Relaxed structures from a DFT study of C at the (20-21)[1-210] symmetric tilt grain boundary in hcp Ru

They can include metastable forms and reference structures, such as a clean host or a free molecule. Learned potentials proposed many of the starting structures, and made any amorphous part.

A periodic cell (CRu132), relaxed in r2SCAN with the first 18 atoms held:
133
Lattice="8.1123 0 0 -4.0562 8.8405 0 0 0 25.0707" pbc="T T T"
Ru 1.352 1.648 0
Ru 4.056 1.648 0
Ru 6.76 1.648 0
Ru -1.352 8.221 0
Ru 1.352 8.221 0
Ru 4.056 8.221 0
Ru -1.352 4.112 1.175
Ru 1.352 4.112 1.175
Ru 4.056 4.112 1.175
Ru -2.704 6.351 1.331
Ru 0 6.351 1.331
Ru 2.704 6.351 1.331
Ru -2.704 6.351 23.74
Ru 0 6.351 23.74
Ru 2.704 6.351 23.74
Ru -1.352 4.112 23.895
Ru 1.352 4.112 23.895
Ru 4.056 4.112 23.895
Ru 1.348 0.001 2.2
Ru 4.053 0.001 2.202
Ru 6.758 0.001 2.2
Ru 0 2.245 2.361
Ru 2.703 2.245 2.36
Ru 5.408 2.244 2.36
Ru -0.002 4.711 3.382
Ru 2.703 4.71 3.381
Ru 5.406 4.71 3.381
Ru -1.354 6.99 3.513
Ru 1.351 6.991 3.513
Ru 4.055 6.991 3.511
Ru -0.004 0.609 4.472
Ru 2.701 0.61 4.47
Ru 5.404 0.61 4.47
Ru 4.056 2.86 4.646
Ru 1.351 2.86 4.652
Ru 6.76 2.86 4.652
Ru -1.356 5.347 5.607
Ru 1.348 5.347 5.607
Ru 4.052 5.348 5.603
Ru -2.704 7.607 5.794
Ru 0 7.606 5.792
Ru 2.704 7.607 5.794
Ru 1.346 1.227 6.718
Ru 4.051 1.226 6.711
Ru 6.758 1.227 6.718
Ru 0.001 3.482 6.905
Ru 2.706 3.486 6.898
Ru 5.407 3.486 6.898
Ru -2.71 5.972 7.86
Ru -0.004 5.97 7.858
Ru 2.702 5.973 7.859
Ru -1.352 8.22 8.032
Ru 1.35 8.221 8.031
Ru 4.055 8.225 8.041
Ru -0.004 1.835 8.99
Ru 2.714 1.838 8.98
Ru 5.392 1.838 8.981
Ru -1.364 4.123 9.132
Ru 1.359 4.123 9.132
Ru 4.054 4.12 9.131
Ru -1.374 6.598 10.134
Ru 1.367 6.599 10.134
Ru 4.053 6.591 10.159
Ru -2.698 8.829 10.312
Ru -0.001 8.825 10.318
Ru 2.698 8.828 10.312
Ru 1.378 2.456 11.186
Ru 4.05 2.476 11.195
Ru 6.722 2.456 11.187
Ru -0.003 4.771 11.282
Ru 2.715 4.733 11.352
Ru 5.393 4.733 11.352
Ru -0.002 0.565 12.536
Ru 2.726 0.579 12.536
Ru 5.383 0.579 12.536
C -0.004 3.14 12.535
Ru -0.005 7.127 12.535
Ru -2.705 7.176 12.535
Ru 2.696 7.177 12.534
Ru 2.717 4.734 13.72
Ru 5.395 4.734 13.72
Ru 0 4.771 13.79
Ru 1.38 2.456 13.884
Ru 4.053 2.476 13.875
Ru 6.724 2.456 13.883
Ru -2.698 8.829 14.759
Ru 0 8.826 14.753
Ru 2.698 8.829 14.759
Ru -1.371 6.599 14.937
Ru 1.369 6.6 14.937
Ru 4.055 6.592 14.912
Ru -1.362 4.123 15.939
Ru 1.362 4.123 15.939
Ru 4.056 4.119 15.941
Ru -0.001 1.835 16.08
Ru 2.716 1.838 16.09
Ru 5.394 1.838 16.09
Ru -1.351 8.222 17.04
Ru 1.351 8.222 17.04
Ru 4.056 8.226 17.03
Ru -2.708 5.973 17.211
Ru -0.002 5.971 17.212
Ru 2.705 5.974 17.211
Ru 0.001 3.483 18.166
Ru 2.707 3.487 18.173
Ru 5.408 3.486 18.173
Ru 1.348 1.227 18.352
Ru 4.054 1.226 18.36
Ru 6.76 1.228 18.352
Ru -2.704 7.608 19.277
Ru 0.001 7.607 19.279
Ru 2.705 7.608 19.277
Ru -1.354 5.348 19.463
Ru 1.35 5.347 19.464
Ru 4.054 5.349 19.467
Ru 1.352 2.86 20.419
Ru 4.056 2.86 20.425
Ru 6.761 2.86 20.419
Ru -0.001 0.61 20.599
Ru 2.704 0.61 20.6
Ru 5.407 0.611 20.6
Ru -1.353 6.992 21.558
Ru 1.352 6.992 21.558
Ru 4.056 6.993 21.56
Ru 0 4.712 21.688
Ru 2.704 4.711 21.689
Ru 5.408 4.711 21.689
Ru -0.001 2.245 22.71
Ru 2.703 2.245 22.71
Ru 5.408 2.245 22.71
Ru 1.349 0.002 22.87
Ru 4.054 0.002 22.869
Ru 6.759 0.002 22.871

A periodic cell (CRu132), relaxed in r2SCAN with the first 18 atoms held:
133
Lattice="8.1123 0 0 -4.0562 8.8405 0 0 0 25.0707" pbc="T T T"
Ru 1.352 1.648 0
Ru 4.056 1.648 0
Ru 6.76 1.648 0
Ru -1.352 8.221 0
Ru 1.352 8.221 0
Ru 4.056 8.221 0
Ru -1.352 4.112 1.175
Ru 1.352 4.112 1.175
Ru 4.056 4.112 1.175
Ru -2.704 6.351 1.331
Ru 0 6.351 1.331
Ru 2.704 6.351 1.331
Ru -2.704 6.351 23.74
Ru 0 6.351 23.74
Ru 2.704 6.351 23.74
Ru -1.352 4.112 23.895
Ru 1.352 4.112 23.895
Ru 4.056 4.112 23.895
Ru 1.349 0.003 2.2
Ru 4.053 0.003 2.2
Ru 6.757 0.002 2.2
Ru 0 2.246 2.36
Ru 2.704 2.246 2.36
Ru 5.408 2.245 2.36
Ru -0.002 4.712 3.381
Ru 2.703 4.712 3.381
Ru 5.407 4.713 3.38
Ru -1.354 6.993 3.511
Ru 1.351 6.993 3.513
Ru 4.056 6.993 3.512
Ru -0.003 0.613 4.472
Ru 2.701 0.613 4.471
Ru 5.405 0.612 4.472
Ru 4.056 2.862 4.648
Ru 6.76 2.862 4.648
Ru 1.352 2.862 4.651
Ru 1.348 5.349 5.606
Ru -1.355 5.351 5.603
Ru 4.052 5.35 5.602
Ru -2.703 7.611 5.792
Ru 0 7.609 5.793
Ru 2.706 7.609 5.793
Ru 1.348 1.23 6.719
Ru 4.053 1.23 6.712
Ru 6.756 1.229 6.712
Ru -0.001 3.486 6.9
Ru 2.707 3.486 6.9
Ru 5.409 3.485 6.889
Ru -2.707 5.976 7.855
Ru -0.006 5.976 7.853
Ru 2.704 5.977 7.854
Ru -1.35 8.23 8.038
Ru 1.352 8.228 8.026
Ru 4.055 8.23 8.038
Ru -0.008 1.848 9.001
Ru 2.706 1.849 9
Ru 5.405 1.84 8.998
Ru -1.361 4.123 9.132
Ru 1.351 4.129 9.118
Ru 4.063 4.123 9.132
Ru -1.366 6.607 10.142
Ru 1.349 6.62 10.122
Ru 4.064 6.608 10.141
Ru -2.704 8.821 10.314
Ru -0.002 8.831 10.32
Ru 2.706 8.831 10.321
Ru 1.347 2.434 11.166
Ru 4.069 2.473 11.195
Ru 6.737 2.473 11.196
Ru -0.035 4.751 11.276
Ru 2.735 4.75 11.275
Ru 5.407 4.727 11.35
Ru -0.021 0.593 12.536
Ru 2.722 0.594 12.536
Ru 5.406 0.592 12.536
C 1.352 3.952 12.536
Ru -2.709 7.188 12.534
Ru -0.009 7.156 12.534
Ru 2.702 7.156 12.534
Ru 5.407 4.728 13.721
Ru -0.034 4.752 13.797
Ru 2.736 4.751 13.797
Ru 1.348 2.433 13.904
Ru 4.071 2.473 13.874
Ru 6.738 2.473 13.874
Ru 2.706 8.83 14.749
Ru -2.704 8.821 14.758
Ru -0.003 8.831 14.751
Ru -1.365 6.607 14.929
Ru 1.351 6.62 14.95
Ru 4.066 6.608 14.93
Ru -1.361 4.122 15.94
Ru 4.063 4.123 15.94
Ru 1.351 4.129 15.953
Ru -0.007 1.847 16.07
Ru 2.707 1.848 16.069
Ru 5.406 1.84 16.072
Ru -1.351 8.231 17.033
Ru 1.352 8.229 17.045
Ru 4.055 8.23 17.033
Ru -2.706 5.976 17.215
Ru -0.005 5.978 17.217
Ru 2.705 5.977 17.216
Ru -0.001 3.486 18.171
Ru 2.707 3.486 18.172
Ru 5.409 3.486 18.182
Ru 1.35 1.23 18.351
Ru 4.054 1.23 18.358
Ru 6.757 1.23 18.358
Ru -2.704 7.611 19.279
Ru 0 7.61 19.278
Ru 2.706 7.61 19.278
Ru 1.349 5.349 19.464
Ru -1.354 5.351 19.468
Ru 4.053 5.35 19.468
Ru 1.353 2.863 20.42
Ru 4.056 2.862 20.423
Ru 6.761 2.862 20.423
Ru -0.001 0.613 20.599
Ru 2.703 0.613 20.598
Ru 5.407 0.612 20.598
Ru -1.354 6.994 21.56
Ru 1.351 6.994 21.558
Ru 4.056 6.994 21.56
Ru -0.001 4.713 21.689
Ru 2.704 4.713 21.689
Ru 5.407 4.714 21.69
Ru 0 2.246 22.711
Ru 2.703 2.246 22.71
Ru 5.408 2.246 22.71
Ru 1.35 0.003 22.871
Ru 4.053 0.003 22.87
Ru 6.758 0.002 22.87

A periodic cell (CRu132), relaxed in r2SCAN with the first 18 atoms held:
133
Lattice="8.1123 0 0 -4.0562 8.8405 0 0 0 25.0707" pbc="T T T"
Ru 1.352 1.648 0
Ru 4.056 1.648 0
Ru 6.76 1.648 0
Ru -1.352 8.221 0
Ru 1.352 8.221 0
Ru 4.056 8.221 0
Ru -1.352 4.112 1.175
Ru 1.352 4.112 1.175
Ru 4.056 4.112 1.175
Ru -2.704 6.351 1.331
Ru 0 6.351 1.331
Ru 2.704 6.351 1.331
Ru -2.704 6.351 23.74
Ru 0 6.351 23.74
Ru 2.704 6.351 23.74
Ru -1.352 4.112 23.895
Ru 1.352 4.112 23.895
Ru 4.056 4.112 23.895
Ru 1.349 0.002 2.2
Ru 4.053 0.002 2.201
Ru 6.757 0.002 2.201
Ru 0 2.246 2.36
Ru 2.704 2.245 2.36
Ru 5.408 2.246 2.361
Ru -0.002 4.713 3.381
Ru 2.703 4.713 3.381
Ru 5.407 4.713 3.38
Ru -1.353 6.992 3.513
Ru 1.351 6.993 3.513
Ru 4.055 6.992 3.512
Ru -0.003 0.612 4.473
Ru 2.7 0.612 4.473
Ru 5.405 0.611 4.472
Ru 4.056 2.861 4.648
Ru 6.76 2.861 4.648
Ru 1.352 2.863 4.651
Ru -1.357 5.35 5.601
Ru 4.053 5.35 5.601
Ru 1.348 5.35 5.605
Ru -2.704 7.61 5.794
Ru -0.001 7.609 5.794
Ru 2.705 7.609 5.794
Ru 1.348 1.23 6.718
Ru 4.053 1.228 6.716
Ru 6.756 1.228 6.717
Ru 0.001 3.486 6.899
Ru 2.705 3.486 6.9
Ru 5.409 3.485 6.895
Ru -2.707 5.98 7.854
Ru -0.003 5.976 7.86
Ru 2.701 5.976 7.86
Ru -1.354 8.231 8.038
Ru 1.351 8.232 8.036
Ru 4.058 8.231 8.038
Ru -0.007 1.843 9
Ru 2.704 1.843 9
Ru 5.406 1.847 9.004
Ru -1.365 4.12 9.121
Ru 1.35 4.114 9.125
Ru 4.066 4.119 9.12
Ru -1.372 6.595 10.137
Ru 1.349 6.624 10.095
Ru 4.071 6.595 10.136
Ru -2.704 8.837 10.318
Ru -0.004 8.839 10.32
Ru 2.708 8.839 10.32
Ru 1.347 2.466 11.191
Ru 4.053 2.481 11.202
Ru 6.753 2.481 11.202
Ru -0.026 4.713 11.287
Ru 2.726 4.713 11.287
Ru 5.406 4.721 11.354
Ru 0.015 0.63 12.535
Ru 2.687 0.63 12.536
Ru 5.406 0.61 12.536
C 1.35 5.625 12.536
Ru -0.03 7.147 12.533
Ru 2.726 7.148 12.535
Ru -2.708 7.184 12.534
Ru 5.407 4.726 13.719
Ru -0.025 4.717 13.787
Ru 2.728 4.717 13.786
Ru 1.349 2.468 13.878
Ru 4.055 2.483 13.866
Ru 6.755 2.483 13.867
Ru 4.052 0.001 14.75
Ru 6.764 0.001 14.751
Ru -2.705 8.839 14.752
Ru -1.371 6.597 14.936
Ru 4.072 6.598 14.935
Ru 1.351 6.627 14.976
Ru 1.351 4.115 15.946
Ru -1.365 4.12 15.951
Ru 4.067 4.12 15.951
Ru -0.005 1.844 16.069
Ru 2.706 1.844 16.069
Ru 5.407 1.848 16.065
Ru -1.354 8.233 17.034
Ru 1.351 8.234 17.035
Ru 4.058 8.233 17.034
Ru -2.706 5.982 17.217
Ru -0.002 5.978 17.211
Ru 2.703 5.978 17.211
Ru 0.001 3.488 18.172
Ru 2.705 3.488 18.171
Ru 5.41 3.487 18.176
Ru 1.35 1.231 18.352
Ru 4.054 1.229 18.354
Ru 6.758 1.229 18.353
Ru -2.704 7.612 19.277
Ru 0 7.611 19.277
Ru 2.706 7.611 19.277
Ru -1.355 5.351 19.469
Ru 1.35 5.351 19.465
Ru 4.054 5.351 19.469
Ru 1.352 2.864 20.42
Ru 4.057 2.862 20.423
Ru 6.761 2.861 20.423
Ru -0.001 0.613 20.597
Ru 2.703 0.613 20.597
Ru 5.407 0.612 20.598
Ru -1.352 6.994 21.559
Ru 1.351 6.994 21.558
Ru 4.055 6.994 21.559
Ru -0.001 4.714 21.688
Ru 2.704 4.714 21.689
Ru 5.407 4.714 21.689
Ru 0 2.246 22.71
Ru 2.704 2.246 22.71
Ru 5.408 2.247 22.709
Ru 1.35 0.003 22.87
Ru 4.054 0.003 22.87
Ru 6.758 0.003 22.87

A periodic cell (CRu132), relaxed in r2SCAN with the first 18 atoms held:
133
Lattice="8.1123 0 0 -4.0562 8.8405 0 0 0 25.0707" pbc="T T T"
Ru 1.352 1.648 0
Ru 4.056 1.648 0
Ru 6.76 1.648 0
Ru -1.352 8.221 0
Ru 1.352 8.221 0
Ru 4.056 8.221 0
Ru -1.352 4.112 1.175
Ru 1.352 4.112 1.175
Ru 4.056 4.112 1.175
Ru -2.704 6.351 1.331
Ru 0 6.351 1.331
Ru 2.704 6.351 1.331
Ru -2.704 6.351 23.74
Ru 0 6.351 23.74
Ru 2.704 6.351 23.74
Ru -1.352 4.112 23.895
Ru 1.352 4.112 23.895
Ru 4.056 4.112 23.895
Ru 1.349 0.002 2.2
Ru 4.053 0.001 2.199
Ru 6.757 0.001 2.2
Ru 0 2.244 2.36
Ru 2.704 2.245 2.36
Ru 5.408 2.244 2.359
Ru -0.001 4.709 3.38
Ru 2.702 4.709 3.38
Ru 5.407 4.709 3.38
Ru -1.354 6.99 3.509
Ru 1.351 6.99 3.511
Ru 4.056 6.99 3.509
Ru -0.003 0.607 4.47
Ru 2.701 0.607 4.47
Ru 5.405 0.606 4.472
Ru 1.352 2.857 4.649
Ru 4.056 2.855 4.647
Ru 6.761 2.855 4.647
Ru -1.36 5.343 5.595
Ru 1.348 5.343 5.601
Ru 4.057 5.343 5.595
Ru -2.704 7.601 5.784
Ru -0.003 7.605 5.79
Ru 2.708 7.605 5.79
Ru 1.348 1.218 6.719
Ru 4.051 1.224 6.713
Ru 6.759 1.225 6.713
Ru -0.002 3.479 6.901
Ru 2.708 3.478 6.901
Ru 5.409 3.481 6.9
Ru -2.707 5.965 7.856
Ru -0.002 5.965 7.854
Ru 2.7 5.965 7.853
Ru -1.351 8.223 8.044
Ru 1.352 8.23 8.004
Ru 4.055 8.222 8.044
Ru 5.406 1.848 8.995
Ru -0.002 1.851 8.994
Ru 2.699 1.853 8.993
Ru -1.356 4.108 9.132
Ru 1.351 4.085 9.125
Ru 4.058 4.108 9.132
Ru 1.35 6.504 10.027
Ru -1.386 6.554 10.14
Ru 4.084 6.554 10.141
Ru -2.704 8.813 10.317
Ru -0.037 8.839 10.287
Ru 2.741 8.839 10.288
Ru 1.347 2.477 11.193
Ru 4.044 2.483 11.203
Ru 6.763 2.483 11.203
Ru -0.007 4.697 11.363
Ru 2.708 4.697 11.364
Ru 5.407 4.699 11.376
C 1.347 7.845 11.496
Ru 0.044 0.63 12.547
Ru 2.658 0.63 12.548
Ru -2.708 7.19 12.492
Ru 5.405 0.679 12.601
Ru -0.101 7.119 12.614
Ru 2.794 7.119 12.612
Ru -0.003 4.74 13.745
Ru 2.703 4.74 13.746
Ru 5.406 4.744 13.735
Ru 1.348 2.493 13.873
Ru 4.039 2.5 13.879
Ru 6.771 2.499 13.879
Ru 1.351 0.003 14.76
Ru 4.046 0.012 14.778
Ru 6.769 0.012 14.778
Ru -1.356 6.599 14.968
Ru 1.35 6.596 14.955
Ru 4.056 6.599 14.967
Ru -1.355 4.128 15.943
Ru 1.35 4.131 15.939
Ru 4.056 4.127 15.943
Ru 0 1.854 16.075
Ru 2.701 1.854 16.075
Ru 5.407 1.857 16.072
Ru 1.351 8.239 17.038
Ru 4.056 8.239 17.049
Ru -1.354 8.239 17.05
Ru -2.706 5.985 17.223
Ru -0.003 5.984 17.214
Ru 2.703 5.984 17.214
Ru 0.001 3.495 18.171
Ru 2.704 3.496 18.17
Ru 5.409 3.493 18.171
Ru 1.349 1.238 18.357
Ru 4.054 1.238 18.355
Ru 6.757 1.238 18.356
Ru -2.704 7.617 19.286
Ru 0.001 7.616 19.283
Ru 2.704 7.616 19.283
Ru -1.356 5.356 19.471
Ru 1.349 5.356 19.472
Ru 4.053 5.356 19.472
Ru 1.352 2.868 20.424
Ru 4.056 2.867 20.422
Ru 6.76 2.867 20.422
Ru -0.002 0.618 20.601
Ru 2.703 0.618 20.601
Ru 5.407 0.617 20.6
Ru -1.353 6.997 21.562
Ru 1.351 6.998 21.562
Ru 4.055 6.998 21.562
Ru -0.001 4.716 21.69
Ru 2.703 4.717 21.69
Ru 5.407 4.716 21.69
Ru -0.001 2.248 22.71
Ru 2.703 2.248 22.71
Ru 5.407 2.248 22.709
Ru 1.35 0.005 22.872
Ru 4.054 0.005 22.872
Ru 6.758 0.006 22.872

A periodic cell (CRu131), relaxed in r2SCAN with the first 18 atoms held:
132
Lattice="8.1123 0 0 -4.0562 8.8405 0 0 0 25.0707" pbc="T T T"
Ru 1.352 1.648 0
Ru 4.056 1.648 0
Ru 6.76 1.648 0
Ru -1.352 8.221 0
Ru 1.352 8.221 0
Ru 4.056 8.221 0
Ru -1.352 4.112 1.175
Ru 1.352 4.112 1.175
Ru 4.056 4.112 1.175
Ru -2.704 6.351 1.331
Ru 0 6.351 1.331
Ru 2.704 6.351 1.331
Ru -2.704 6.351 23.74
Ru 0 6.351 23.74
Ru 2.704 6.351 23.74
Ru -1.352 4.112 23.895
Ru 1.352 4.112 23.895
Ru 4.056 4.112 23.895
Ru 1.348 0.001 2.211
Ru 4.053 0.001 2.209
Ru 6.758 0.001 2.21
Ru 0 2.246 2.371
Ru 2.704 2.245 2.371
Ru 5.409 2.246 2.371
Ru -0.001 4.711 3.394
Ru 2.703 4.71 3.394
Ru 5.407 4.71 3.394
Ru -1.353 6.99 3.527
Ru 1.351 6.99 3.527
Ru 4.056 6.989 3.529
Ru -0.002 0.609 4.491
Ru 2.703 0.609 4.492
Ru 5.404 0.61 4.492
Ru 1.351 2.86 4.671
Ru 4.056 2.864 4.679
Ru 6.761 2.86 4.671
Ru -1.355 5.345 5.626
Ru 1.348 5.345 5.624
Ru 4.053 5.353 5.63
Ru -2.702 7.609 5.817
Ru 0.001 7.606 5.814
Ru 2.703 7.609 5.817
Ru 1.349 1.224 6.744
Ru 4.053 1.218 6.749
Ru 6.757 1.224 6.745
Ru 0 3.481 6.934
Ru 2.703 3.485 6.93
Ru 5.41 3.486 6.93
Ru -2.706 5.974 7.89
Ru -0.003 5.979 7.873
Ru 2.701 5.974 7.889
Ru -1.353 8.223 8.082
Ru 1.352 8.222 8.082
Ru 4.056 8.218 8.068
Ru -0.002 1.837 9.033
Ru 2.699 1.852 9.028
Ru 5.41 1.851 9.028
Ru 4.055 4.12 9.148
Ru -1.335 4.132 9.185
Ru 1.333 4.132 9.184
Ru -1.328 6.554 10.222
Ru 1.323 6.557 10.222
Ru 4.052 6.59 10.176
Ru 1.352 0.005 10.342
Ru 6.759 0.006 10.342
Ru -0.001 8.818 10.362
C 0 4.946 10.653
Ru 4.052 2.478 11.197
Ru 1.329 2.504 11.252
Ru 6.775 2.504 11.252
Ru 2.754 4.709 11.396
Ru 5.351 4.71 11.395
Ru -0.001 0.601 12.544
Ru 2.675 0.652 12.533
Ru 5.432 0.653 12.533
Ru -2.706 7.193 12.545
Ru 2.698 7.194 12.544
Ru -0.002 4.536 12.597
Ru -0.002 7.204 12.575
Ru 2.719 4.733 13.725
Ru 5.391 4.732 13.725
Ru 1.332 2.497 13.846
Ru 6.776 2.497 13.845
Ru 4.054 2.485 13.866
Ru -2.697 8.829 14.739
Ru -0.001 8.821 14.71
Ru 2.696 8.828 14.737
Ru -1.322 6.572 14.852
Ru 1.318 6.573 14.855
Ru 4.054 6.595 14.914
Ru -1.338 4.123 15.902
Ru 1.338 4.122 15.904
Ru 4.055 4.117 15.914
Ru 2.706 1.844 16.043
Ru 5.405 1.843 16.042
Ru -0.002 1.847 16.051
Ru -1.351 8.21 16.99
Ru 1.349 8.211 16.991
Ru 4.056 8.211 17.009
Ru -2.703 5.972 17.185
Ru -0.001 5.963 17.177
Ru 2.699 5.973 17.186
Ru 0 3.48 18.145
Ru 2.69 3.493 18.12
Ru 5.424 3.493 18.121
Ru 1.349 1.221 18.326
Ru 4.054 1.223 18.321
Ru 6.758 1.22 18.325
Ru -2.701 7.607 19.257
Ru 0.001 7.604 19.255
Ru 2.702 7.608 19.257
Ru -1.352 5.348 19.445
Ru 1.347 5.348 19.446
Ru 4.054 5.345 19.438
Ru 1.357 2.859 20.399
Ru 4.056 2.859 20.399
Ru 6.757 2.858 20.399
Ru -0.001 0.609 20.579
Ru 2.704 0.609 20.577
Ru 5.405 0.61 20.578
Ru -1.353 6.992 21.546
Ru 1.351 6.992 21.546
Ru 4.056 6.992 21.546
Ru -0.001 4.711 21.676
Ru 2.705 4.711 21.674
Ru 5.407 4.711 21.674
Ru -0.001 2.246 22.698
Ru 2.703 2.247 22.694
Ru 5.409 2.247 22.694
Ru 1.349 0.002 22.862
Ru 4.055 0.003 22.862
Ru 6.759 0.002 22.863

A periodic cell (CRu132), relaxed in r2SCAN with the first 18 atoms held:
133
Lattice="8.1123 0 0 -4.0562 8.8405 0 0 0 25.0707" pbc="T T T"
Ru 1.352 1.648 0
Ru 4.056 1.648 0
Ru 6.76 1.648 0
Ru -1.352 8.221 0
Ru 1.352 8.221 0
Ru 4.056 8.221 0
Ru -1.352 4.112 1.175
Ru 1.352 4.112 1.175
Ru 4.056 4.112 1.175
Ru -2.704 6.351 1.331
Ru 0 6.351 1.331
Ru 2.704 6.351 1.331
Ru -2.704 6.351 23.74
Ru 0 6.351 23.74
Ru 2.704 6.351 23.74
Ru -1.352 4.112 23.895
Ru 1.352 4.112 23.895
Ru 4.056 4.112 23.895
Ru 1.35 0.001 2.2
Ru 6.756 0.002 2.199
Ru -0.003 8.84 2.203
Ru 0 2.246 2.362
Ru 2.704 2.244 2.361
Ru 5.408 2.244 2.361
Ru -0.001 4.71 3.381
Ru 2.707 4.708 3.377
Ru 5.404 4.708 3.377
Ru -1.356 6.993 3.514
Ru 1.354 6.992 3.514
Ru 4.056 6.989 3.504
Ru -0.003 0.608 4.473
Ru 2.7 0.615 4.469
Ru 5.407 0.616 4.469
Ru 1.353 2.863 4.652
Ru 4.056 2.863 4.651
Ru 6.759 2.863 4.651
Ru 4.052 5.345 5.609
Ru -1.355 5.351 5.611
Ru 1.347 5.351 5.611
Ru -2.705 7.61 5.804
Ru 0 7.617 5.762
Ru 2.705 7.61 5.805
Ru 1.341 1.245 6.711
Ru 4.053 1.238 6.714
Ru 6.765 1.246 6.711
Ru 0 3.458 6.91
Ru 2.707 3.478 6.918
Ru 5.407 3.478 6.918
Ru -0.003 5.898 7.777
Ru 2.732 5.949 7.864
Ru 5.375 5.949 7.864
Ru -1.421 8.244 8.005
Ru 1.422 8.243 8.006
Ru 4.057 8.217 8.053
Ru -0.003 1.851 9.012
Ru 2.694 1.854 9.021
Ru 5.412 1.854 9.021
C -0.002 7.359 9.127
Ru -1.36 4.111 9.16
Ru 1.357 4.111 9.16
Ru 4.055 4.112 9.157
Ru 4.054 6.573 10.198
Ru -1.438 6.563 10.273
Ru 1.434 6.562 10.273
Ru 1.32 0.007 10.353
Ru 4.056 0.04 10.421
Ru 6.792 0.006 10.354
Ru 1.344 2.478 11.218
Ru 4.051 2.487 11.216
Ru 6.759 2.478 11.218
Ru -0.001 4.688 11.406
Ru 2.71 4.682 11.412
Ru 5.399 4.681 11.412
Ru -0.001 0.619 12.563
Ru 2.705 0.612 12.56
Ru 5.404 0.612 12.56
Ru -2.715 7.191 12.55
Ru -0.004 7.185 12.61
Ru 2.707 7.191 12.551
Ru 0 4.725 13.746
Ru 2.703 4.729 13.748
Ru 5.408 4.729 13.747
Ru 1.351 2.485 13.883
Ru 4.053 2.487 13.884
Ru 6.755 2.484 13.883
Ru -2.707 8.838 14.769
Ru 0 8.838 14.77
Ru 2.707 8.837 14.77
Ru -1.351 6.598 14.931
Ru 1.348 6.598 14.932
Ru 4.055 6.593 14.934
Ru -1.352 4.124 15.945
Ru 1.351 4.124 15.945
Ru 4.055 4.121 15.945
Ru -0.001 1.847 16.072
Ru 2.703 1.847 16.075
Ru 5.407 1.847 16.074
Ru -1.354 8.228 17.037
Ru 1.352 8.229 17.037
Ru 4.055 8.227 17.037
Ru -2.707 5.976 17.215
Ru -0.002 5.978 17.213
Ru 2.704 5.976 17.215
Ru 0.001 3.489 18.169
Ru 2.705 3.488 18.171
Ru 5.409 3.488 18.17
Ru 1.35 1.23 18.354
Ru 4.053 1.23 18.354
Ru 6.757 1.23 18.354
Ru -2.703 7.611 19.281
Ru 0.001 7.611 19.28
Ru 2.704 7.612 19.281
Ru -1.355 5.352 19.466
Ru 1.349 5.352 19.466
Ru 4.053 5.352 19.466
Ru 1.352 2.863 20.422
Ru 4.056 2.863 20.422
Ru 6.761 2.863 20.422
Ru -0.001 0.614 20.598
Ru 2.703 0.613 20.599
Ru 5.407 0.613 20.598
Ru -1.353 6.994 21.56
Ru 1.351 6.994 21.56
Ru 4.055 6.994 21.558
Ru -0.001 4.713 21.689
Ru 2.704 4.714 21.688
Ru 5.407 4.713 21.688
Ru -0.001 2.246 22.71
Ru 2.703 2.246 22.71
Ru 5.408 2.246 22.71
Ru 1.35 0.002 22.87
Ru 4.054 0.003 22.871
Ru 6.758 0.003 22.87
